Relaxed crystal structures

Ni3Mo2O8(TeO3) (C2/m), relaxed in r2SCAN:
{"group": "C2/m", "cell": {"a": 9.54, "b": 8.732, "c": 10.054, "beta": 103.33}, "sites": [["Ni", "4i", 0.239, 0, 0.8905], ["Ni", "8j", 0.2385, 0.1755, 0.6326], ["Mo", "4g", 0, 0.285, 0], ["Mo", "4i", 0.4663, 0, 0.2637], ["Te", "4i", 0.0845, 0, 0.3157], ["O", "4i", 0.1201, 0, 0.6921], ["O", "4i", 0.3669, 0, 0.6041], ["O", "4i", 0.3938, 0, 0.0645], ["O", "8j", 0.1163, 0.1619, 0.9423], ["O", "8j", 0.1207, 0.346, 0.1702], ["O", "8j", 0.1272, 0.3426, 0.6949], ["O", "8j", 0.1347, 0.1667, 0.4335]]}

Zn3Mo2O8(TeO3) (C2/m), relaxed in r2SCAN+U:
{"group": "C2/m", "cell": {"a": 9.634, "b": 8.824, "c": 10.282, "beta": 103.25}, "sites": [["Zn", "4i", 0.2362, 0, 0.8932], ["Zn", "8j", 0.228, 0.1777, 0.6284], ["Mo", "4g", 0, 0.287, 0], ["Mo", "4i", 0.4702, 0, 0.2578], ["Te", "4i", 0.0874, 0, 0.3119], ["O", "4i", 0.1136, 0, 0.6927], ["O", "4i", 0.366, 0, 0.6136], ["O", "4i", 0.3946, 0, 0.0636], ["O", "8j", 0.1156, 0.1654, 0.9437], ["O", "8j", 0.1164, 0.3468, 0.1663], ["O", "8j", 0.1244, 0.3445, 0.7021], ["O", "8j", 0.1386, 0.163, 0.4287]]}
